Relaxed structures from a DFT study of the reaction GeCl2(g) + Cl* → GeCl3* (insertion in a surface bond) at a surface Si atom on Cl-covered Si(001)-2×1

They can include metastable forms, forms that only their symmetry keeps from distorting, and reference structures, such as a clean host or a free molecule. Many lattices were held, and may come from another functional. Learned potentials proposed many of the starting structures, and made any amorphous part.

A slab (18 Cl, 1 Ge, 32 H and 112 Si atoms), relaxed in r2SCAN+rVV10 with the first 64 atoms held:
163
Lattice="15.3748 0 0 0 15.3748 0 0 0 27.5" pbc="T T F"
H 1.922 0.789 6
H 5.766 0.789 6
H 9.609 0.789 6
H 13.453 0.789 6
H 1.922 3.055 6
H 5.766 3.055 6
H 9.609 3.055 6
H 13.453 3.055 6
H 1.922 4.633 6
H 5.766 4.633 6
H 9.609 4.633 6
H 13.453 4.633 6
H 1.922 6.899 6
H 5.766 6.899 6
H 9.609 6.899 6
H 13.453 6.899 6
H 1.922 8.476 6
H 5.766 8.476 6
H 9.609 8.476 6
H 13.453 8.476 6
H 1.922 10.742 6
H 5.766 10.742 6
H 9.609 10.742 6
H 13.453 10.742 6
H 1.922 12.32 6
H 5.766 12.32 6
H 9.609 12.32 6
H 13.453 12.32 6
H 1.922 14.586 6
H 5.766 14.586 6
H 9.609 14.586 6
H 13.453 14.586 6
Si 1.922 1.922 6.968
Si 5.766 1.922 6.968
Si 9.609 1.922 6.968
Si 13.453 1.922 6.968
Si 1.922 5.766 6.968
Si 5.766 5.766 6.968
Si 9.609 5.766 6.968
Si 13.453 5.766 6.968
Si 1.922 9.609 6.968
Si 5.766 9.609 6.968
Si 9.609 9.609 6.968
Si 13.453 9.609 6.968
Si 1.922 13.453 6.968
Si 5.766 13.453 6.968
Si 9.609 13.453 6.968
Si 13.453 13.453 6.968
Si 0 1.922 8.327
Si 3.844 1.922 8.327
Si 7.687 1.922 8.327
Si 11.531 1.922 8.327
Si 0 5.766 8.327
Si 3.844 5.766 8.327
Si 7.687 5.766 8.327
Si 11.531 5.766 8.327
Si 0 9.609 8.327
Si 3.844 9.609 8.327
Si 7.687 9.609 8.327
Si 11.531 9.609 8.327
Si 0 13.453 8.327
Si 3.844 13.453 8.327
Si 7.687 13.453 8.327
Si 11.531 13.453 8.327
Si 3.874 0 9.684
Si 7.658 0 9.684
Si 11.564 0 9.684
Si 15.345 0 9.684
Si 3.873 3.843 9.683
Si 7.657 3.844 9.682
Si 11.563 3.843 9.683
Si 15.345 3.844 9.683
Si 3.872 7.687 9.682
Si 7.657 7.687 9.682
Si 11.564 7.687 9.682
Si 15.344 7.688 9.683
Si 3.873 11.531 9.682
Si 7.657 11.531 9.682
Si 11.564 11.531 9.682
Si 15.345 11.531 9.683
Si 1.922 0 10.962
Si 9.611 0.001 10.962
Si 1.922 3.845 10.962
Si 9.61 3.84 10.959
Si 1.921 7.688 10.963
Si 9.611 7.686 10.957
Si 1.922 11.531 10.962
Si 9.611 11.533 10.958
Si 5.767 0.001 11.116
Si 13.455 0 11.119
Si 5.765 3.843 11.116
Si 13.454 3.843 11.119
Si 5.765 7.687 11.114
Si 13.454 7.687 11.119
Si 5.765 11.532 11.114
Si 13.454 11.532 11.118
Si 1.922 1.922 12.283
Si 9.611 1.922 12.285
Si 1.922 5.766 12.285
Si 9.612 5.763 12.276
Si 1.922 9.609 12.284
Si 9.613 9.61 12.275
Si 1.923 13.453 12.283
Si 9.612 13.453 12.281
Si 5.769 1.922 12.514
Si 13.457 1.922 12.517
Si 5.761 5.766 12.51
Si 13.454 5.765 12.515
Si 5.759 9.61 12.508
Si 13.455 9.61 12.515
Si 5.767 13.454 12.511
Si 13.458 13.452 12.516
Si 7.78 5.757 13.749
Si 7.779 9.618 13.746
Si 0.097 1.921 13.768
Si 3.753 1.923 13.76
Si 7.783 1.923 13.767
Si 11.441 1.924 13.764
Si 0.094 5.765 13.767
Si 3.75 5.767 13.766
Si 11.437 5.762 13.762
Si 0.094 9.611 13.766
Si 3.749 9.608 13.766
Si 11.437 9.611 13.763
Si 0.098 13.453 13.769
Si 3.753 13.451 13.761
Si 7.783 13.459 13.759
Si 11.441 13.453 13.762
Si 8.4 7.689 14.936
Si 0.721 0 14.981
Si 3.14 0 14.972
Si 8.406 0.001 14.979
Si 10.825 0.001 14.974
Si 0.717 3.844 14.98
Si 3.136 3.843 14.976
Si 8.401 3.846 14.98
Si 10.82 3.843 14.981
Si 0.71 7.688 14.978
Si 3.129 7.688 14.982
Si 10.815 7.686 14.969
Si 0.717 11.531 14.98
Si 3.137 11.532 14.978
Si 8.398 11.535 14.965
Si 10.817 11.532 14.975
Cl 0.03 0.002 16.918
Cl 3.862 -0.001 16.897
Cl 0.017 3.846 16.914
Cl 3.851 3.84 16.903
Cl 11.517 3.85 16.913
Cl 7.703 3.86 16.912
Cl 0.001 7.689 16.908
Cl 3.821 7.692 16.917
Cl 7.628 7.662 16.864
Cl 11.49 7.673 16.914
Cl 0.017 11.53 16.914
Cl 3.848 11.53 16.906
Cl 7.66 11.524 16.887
Cl 11.52 11.523 16.909
Cl 7.712 15.369 16.915
Cl 11.544 15.372 16.9
Ge 8.977 9.088 19.211
Cl 6.91 9.47 19.877
Cl 9.303 7.116 20.126

A slab (18 Cl, 1 Ge, 32 H and 112 Si atoms), relaxed in r2SCAN+rVV10 with the first 64 atoms held:
163
Lattice="15.3748 0 0 0 15.3748 0 0 0 27.5" pbc="T T F"
H 1.922 0.789 6
H 5.766 0.789 6
H 9.609 0.789 6
H 13.453 0.789 6
H 1.922 3.055 6
H 5.766 3.055 6
H 9.609 3.055 6
H 13.453 3.055 6
H 1.922 4.633 6
H 5.766 4.633 6
H 9.609 4.633 6
H 13.453 4.633 6
H 1.922 6.899 6
H 5.766 6.899 6
H 9.609 6.899 6
H 13.453 6.899 6
H 1.922 8.476 6
H 5.766 8.476 6
H 9.609 8.476 6
H 13.453 8.476 6
H 1.922 10.742 6
H 5.766 10.742 6
H 9.609 10.742 6
H 13.453 10.742 6
H 1.922 12.32 6
H 5.766 12.32 6
H 9.609 12.32 6
H 13.453 12.32 6
H 1.922 14.586 6
H 5.766 14.586 6
H 9.609 14.586 6
H 13.453 14.586 6
Si 1.922 1.922 6.968
Si 5.766 1.922 6.968
Si 9.609 1.922 6.968
Si 13.453 1.922 6.968
Si 1.922 5.766 6.968
Si 5.766 5.766 6.968
Si 9.609 5.766 6.968
Si 13.453 5.766 6.968
Si 1.922 9.609 6.968
Si 5.766 9.609 6.968
Si 9.609 9.609 6.968
Si 13.453 9.609 6.968
Si 1.922 13.453 6.968
Si 5.766 13.453 6.968
Si 9.609 13.453 6.968
Si 13.453 13.453 6.968
Si 0 1.922 8.327
Si 3.844 1.922 8.327
Si 7.687 1.922 8.327
Si 11.531 1.922 8.327
Si 0 5.766 8.327
Si 3.844 5.766 8.327
Si 7.687 5.766 8.327
Si 11.531 5.766 8.327
Si 0 9.609 8.327
Si 3.844 9.609 8.327
Si 7.687 9.609 8.327
Si 11.531 9.609 8.327
Si 0 13.453 8.327
Si 3.844 13.453 8.327
Si 7.687 13.453 8.327
Si 11.531 13.453 8.327
Si 3.874 0 9.679
Si 7.656 0.001 9.679
Si 15.349 0 9.677
Si 3.879 3.847 9.689
Si 7.652 3.847 9.691
Si 11.558 3.843 9.678
Si 15.353 3.847 9.686
Si 3.877 7.686 9.692
Si 7.649 7.685 9.691
Si 11.548 7.687 9.687
Si 15.351 7.685 9.684
Si 3.875 11.53 9.683
Si 7.651 11.529 9.683
Si 11.557 11.531 9.677
Si 15.344 11.532 9.678
Si 11.57 15.373 9.671
Si 9.619 15.372 10.937
Si 1.923 0.002 10.958
Si 9.609 3.844 10.961
Si 1.932 3.854 10.973
Si 1.926 7.683 10.974
Si 9.594 7.677 10.979
Si 1.92 11.534 10.955
Si 9.605 11.525 10.955
Si 5.764 0.005 11.112
Si 13.449 3.837 11.102
Si 5.763 3.862 11.141
Si 5.765 7.676 11.144
Si 13.45 7.69 11.1
Si 5.763 11.523 11.125
Si 13.449 11.541 11.101
Si 13.46 15.371 11.102
Si 1.924 1.922 12.279
Si 9.623 1.91 12.259
Si 1.945 5.769 12.315
Si 9.59 5.752 12.307
Si 1.914 9.617 12.277
Si 9.589 9.61 12.288
Si 1.921 13.455 12.277
Si 9.62 13.456 12.255
Si 5.763 1.925 12.513
Si 13.457 1.912 12.493
Si 13.441 5.763 12.481
Si 5.755 9.601 12.539
Si 13.444 9.62 12.483
Si 5.762 13.455 12.503
Si 13.462 13.457 12.503
Si 5.758 5.771 12.583
Si 0.087 1.914 13.749
Si 7.796 1.911 13.729
Si 11.451 1.911 13.741
Si 0.066 5.755 13.726
Si 0.069 9.632 13.736
Si 11.438 9.621 13.735
Si 7.791 13.464 13.722
Si 11.446 13.465 13.739
Si 3.747 1.925 13.766
Si 7.789 5.747 13.838
Si 11.446 5.769 13.751
Si 3.727 9.608 13.777
Si 7.774 9.627 13.801
Si 0.095 13.454 13.763
Si 3.748 13.457 13.755
Si 3.742 5.783 13.867
Si 0.614 7.689 14.923
Si 10.842 11.544 14.946
Si 0.713 0.002 14.972
Si 3.131 -0.001 14.972
Si 10.82 0.001 14.964
Si 0.669 3.844 14.956
Si 3.081 3.82 15.001
Si 8.461 3.778 14.987
Si 10.866 3.838 14.953
Si 3.013 7.729 15.016
Si 8.457 7.705 14.984
Si 10.87 7.704 14.973
Si 0.711 11.532 14.978
Si 3.132 11.542 14.975
Si 8.432 11.574 14.959
Si 8.401 15.369 14.955
Cl 5.919 5.974 16.778
Cl 15.214 7.676 16.827
Cl 0.013 0.007 16.906
Cl 11.529 -0.001 16.894
Cl 7.95 3.43 16.944
Cl 15.326 3.85 16.882
Cl 11.579 3.85 16.88
Cl 11.652 7.752 16.87
Cl 0.015 11.523 16.912
Cl 11.548 11.54 16.876
Cl 3.872 11.571 16.894
Cl 7.827 11.711 16.913
Cl 7.658 15.308 16.869
Cl 3.835 15.351 16.903
Cl 3.632 3.676 16.977
Cl 3.35 7.953 17.029
Ge 7.513 7.386 17.17
Cl 6.548 8.954 18.248
Cl 8.831 6.454 18.574

A slab (18 Cl, 1 Ge, 32 H and 112 Si atoms), relaxed in r2SCAN+rVV10 with the first 64 atoms held:
163
Lattice="15.3748 0 0 0 15.3748 0 0 0 27.5" pbc="T T F"
H 1.922 0.789 6
H 5.766 0.789 6
H 9.609 0.789 6
H 13.453 0.789 6
H 1.922 3.055 6
H 5.766 3.055 6
H 9.609 3.055 6
H 13.453 3.055 6
H 1.922 4.633 6
H 5.766 4.633 6
H 9.609 4.633 6
H 13.453 4.633 6
H 1.922 6.899 6
H 5.766 6.899 6
H 9.609 6.899 6
H 13.453 6.899 6
H 1.922 8.476 6
H 5.766 8.476 6
H 9.609 8.476 6
H 13.453 8.476 6
H 1.922 10.742 6
H 5.766 10.742 6
H 9.609 10.742 6
H 13.453 10.742 6
H 1.922 12.32 6
H 5.766 12.32 6
H 9.609 12.32 6
H 13.453 12.32 6
H 1.922 14.586 6
H 5.766 14.586 6
H 9.609 14.586 6
H 13.453 14.586 6
Si 1.922 1.922 6.968
Si 5.766 1.922 6.968
Si 9.609 1.922 6.968
Si 13.453 1.922 6.968
Si 1.922 5.766 6.968
Si 5.766 5.766 6.968
Si 9.609 5.766 6.968
Si 13.453 5.766 6.968
Si 1.922 9.609 6.968
Si 5.766 9.609 6.968
Si 9.609 9.609 6.968
Si 13.453 9.609 6.968
Si 1.922 13.453 6.968
Si 5.766 13.453 6.968
Si 9.609 13.453 6.968
Si 13.453 13.453 6.968
Si 0 1.922 8.327
Si 3.844 1.922 8.327
Si 7.687 1.922 8.327
Si 11.531 1.922 8.327
Si 0 5.766 8.327
Si 3.844 5.766 8.327
Si 7.687 5.766 8.327
Si 11.531 5.766 8.327
Si 0 9.609 8.327
Si 3.844 9.609 8.327
Si 7.687 9.609 8.327
Si 11.531 9.609 8.327
Si 0 13.453 8.327
Si 3.844 13.453 8.327
Si 7.687 13.453 8.327
Si 11.531 13.453 8.327
Si 3.873 0 9.683
Si 7.656 0 9.684
Si 11.561 0 9.684
Si 15.344 0 9.684
Si 3.873 3.843 9.682
Si 7.656 3.844 9.683
Si 11.562 3.843 9.683
Si 15.344 3.843 9.683
Si 3.873 7.687 9.682
Si 7.656 7.688 9.682
Si 11.563 7.687 9.682
Si 15.345 7.687 9.683
Si 3.873 11.531 9.682
Si 7.656 11.532 9.683
Si 11.562 11.532 9.682
Si 15.344 11.531 9.683
Si 1.921 -0.001 10.962
Si 9.608 0.002 10.962
Si 1.922 3.842 10.962
Si 9.609 3.844 10.959
Si 1.922 7.686 10.962
Si 9.61 7.69 10.958
Si 1.922 11.53 10.962
Si 9.609 11.537 10.958
Si 5.764 0 11.118
Si 13.452 0 11.118
Si 5.764 3.842 11.116
Si 13.453 3.843 11.118
Si 5.764 7.688 11.115
Si 13.453 7.688 11.117
Si 5.764 11.532 11.116
Si 13.453 11.532 11.117
Si 1.921 1.92 12.284
Si 9.607 1.924 12.283
Si 1.922 5.763 12.282
Si 9.611 5.767 12.277
Si 1.923 9.608 12.283
Si 9.611 9.613 12.275
Si 1.92 13.452 12.284
Si 9.607 13.455 12.285
Si 5.763 1.922 12.514
Si 13.453 1.922 12.516
Si 5.761 5.765 12.51
Si 13.456 5.766 12.514
Si 5.761 9.61 12.511
Si 13.455 9.61 12.513
Si 5.761 13.453 12.516
Si 13.45 13.453 12.515
Si 0.093 1.922 13.765
Si 3.748 1.92 13.766
Si 7.778 1.923 13.763
Si 11.436 1.921 13.764
Si 0.095 5.764 13.765
Si 3.749 5.765 13.763
Si 7.779 5.76 13.753
Si 11.439 5.765 13.76
Si 0.095 9.608 13.763
Si 3.749 9.609 13.766
Si 7.78 9.618 13.751
Si 11.437 9.616 13.759
Si 0.091 13.451 13.763
Si 3.747 13.452 13.767
Si 7.777 13.453 13.764
Si 11.435 13.454 13.765
Si 8.404 7.69 14.944
Si 3.127 -0.001 14.979
Si 8.395 0.001 14.976
Si 10.815 0.001 14.978
Si 0.715 3.843 14.979
Si 3.134 3.843 14.979
Si 8.4 3.845 14.973
Si 10.818 3.845 14.973
Si 0.714 7.686 14.976
Si 3.134 7.686 14.979
Si 10.82 7.692 14.965
Si 0.71 11.529 14.976
Si 3.129 11.53 14.98
Si 8.398 11.532 14.978
Si 10.816 11.533 14.979
Si 0.708 15.373 14.975
Cl 3.823 -0.001 16.914
Cl 7.682 0.009 16.904
Cl 11.517 0.005 16.91
Cl 0.013 3.844 16.912
Cl 3.847 3.85 16.906
Cl 7.689 3.87 16.906
Cl 11.526 3.855 16.905
Cl 3.851 7.679 16.905
Cl 7.656 7.723 16.879
Cl 11.505 7.712 16.907
Cl 15.373 7.687 16.903
Cl 0.002 11.525 16.907
Cl 3.828 11.527 16.913
Cl 7.694 11.52 16.907
Cl 11.517 11.53 16.91
Cl 15.369 15.369 16.903
Ge 9.031 6.372 19.288
Cl 6.967 5.97 19.947
Cl 9.308 8.383 20.128

A slab (18 Cl, 1 Ge, 32 H and 112 Si atoms), relaxed in r2SCAN+rVV10 with the first 64 atoms held:
163
Lattice="15.3748 0 0 0 15.3748 0 0 0 27.5" pbc="T T F"
H 1.922 0.789 6
H 5.766 0.789 6
H 9.609 0.789 6
H 13.453 0.789 6
H 1.922 3.055 6
H 5.766 3.055 6
H 9.609 3.055 6
H 13.453 3.055 6
H 1.922 4.633 6
H 5.766 4.633 6
H 9.609 4.633 6
H 13.453 4.633 6
H 1.922 6.899 6
H 5.766 6.899 6
H 9.609 6.899 6
H 13.453 6.899 6
H 1.922 8.476 6
H 5.766 8.476 6
H 9.609 8.476 6
H 13.453 8.476 6
H 1.922 10.742 6
H 5.766 10.742 6
H 9.609 10.742 6
H 13.453 10.742 6
H 1.922 12.32 6
H 5.766 12.32 6
H 9.609 12.32 6
H 13.453 12.32 6
H 1.922 14.586 6
H 5.766 14.586 6
H 9.609 14.586 6
H 13.453 14.586 6
Si 1.922 1.922 6.968
Si 5.766 1.922 6.968
Si 9.609 1.922 6.968
Si 13.453 1.922 6.968
Si 1.922 5.766 6.968
Si 5.766 5.766 6.968
Si 9.609 5.766 6.968
Si 13.453 5.766 6.968
Si 1.922 9.609 6.968
Si 5.766 9.609 6.968
Si 9.609 9.609 6.968
Si 13.453 9.609 6.968
Si 1.922 13.453 6.968
Si 5.766 13.453 6.968
Si 9.609 13.453 6.968
Si 13.453 13.453 6.968
Si 0 1.922 8.327
Si 3.844 1.922 8.327
Si 7.687 1.922 8.327
Si 11.531 1.922 8.327
Si 0 5.766 8.327
Si 3.844 5.766 8.327
Si 7.687 5.766 8.327
Si 11.531 5.766 8.327
Si 0 9.609 8.327
Si 3.844 9.609 8.327
Si 7.687 9.609 8.327
Si 11.531 9.609 8.327
Si 0 13.453 8.327
Si 3.844 13.453 8.327
Si 7.687 13.453 8.327
Si 11.531 13.453 8.327
Si 3.874 0 9.683
Si 7.656 -0.001 9.681
Si 11.564 -0.001 9.681
Si 15.346 0 9.682
Si 3.874 3.844 9.684
Si 7.657 3.845 9.683
Si 11.562 3.844 9.683
Si 15.345 3.844 9.684
Si 3.875 7.687 9.684
Si 7.657 7.686 9.684
Si 11.562 7.686 9.684
Si 15.345 7.687 9.684
Si 3.874 11.531 9.683
Si 7.656 11.531 9.681
Si 11.565 11.531 9.681
Si 15.346 11.531 9.682
Si 1.923 0.001 10.962
Si 1.922 3.845 10.962
Si 9.61 3.845 10.961
Si 1.922 7.688 10.962
Si 9.609 7.684 10.962
Si 1.923 11.531 10.962
Si 9.61 11.533 10.954
Si 9.61 15.371 10.954
Si 5.767 0 11.116
Si 13.456 0 11.116
Si 5.766 3.845 11.118
Si 13.454 3.845 11.118
Si 5.767 7.686 11.118
Si 13.454 7.687 11.118
Si 5.766 11.531 11.115
Si 13.456 11.532 11.116
Si 1.923 1.923 12.283
Si 9.611 1.917 12.271
Si 1.923 5.767 12.283
Si 9.61 5.764 12.29
Si 1.923 9.61 12.284
Si 9.611 9.612 12.271
Si 1.923 13.454 12.282
Si 9.612 13.452 12.278
Si 5.767 1.922 12.512
Si 13.457 1.922 12.512
Si 5.766 5.765 12.518
Si 13.453 5.766 12.517
Si 5.766 9.609 12.512
Si 13.458 9.61 12.512
Si 5.769 13.453 12.512
Si 13.46 13.453 12.513
Si 11.436 1.918 13.75
Si 0.096 1.922 13.766
Si 3.753 1.924 13.763
Si 7.787 1.916 13.753
Si 0.095 5.767 13.764
Si 3.75 5.767 13.766
Si 7.781 5.764 13.773
Si 11.439 5.764 13.773
Si 0.096 9.611 13.766
Si 3.752 9.607 13.765
Si 7.786 9.616 13.753
Si 11.437 9.613 13.75
Si 0.098 13.454 13.767
Si 3.754 13.454 13.759
Si 7.785 13.452 13.761
Si 11.442 13.453 13.756
Si 0.719 0.001 14.979
Si 3.138 0 14.973
Si 0.714 3.845 14.977
Si 3.133 3.844 14.977
Si 8.398 3.832 14.975
Si 10.825 3.832 14.975
Si 0.712 7.688 14.978
Si 3.131 7.688 14.981
Si 8.397 7.697 14.97
Si 10.821 7.697 14.971
Si 0.72 11.532 14.98
Si 3.139 11.532 14.973
Si 8.407 11.533 14.975
Si 10.825 11.532 14.97
Si 8.406 15.373 14.973
Si 10.824 15.373 14.969
Cl 0.023 0.003 16.914
Cl 3.856 -0.001 16.899
Cl 3.834 3.844 16.909
Cl 7.621 3.774 16.886
Cl 11.602 3.777 16.885
Cl 0.011 3.852 16.908
Cl 0.007 7.687 16.908
Cl 3.825 7.685 16.915
Cl 7.63 7.748 16.884
Cl 11.584 7.749 16.889
Cl 0.027 11.531 16.915
Cl 3.859 11.534 16.898
Cl 7.714 11.531 16.911
Cl 11.544 11.533 16.896
Cl 7.708 15.37 16.907
Cl 11.539 15.371 16.896
Ge 9.629 5.803 18.85
Cl 11.366 5.805 20.2
Cl 8.008 6.124 20.302
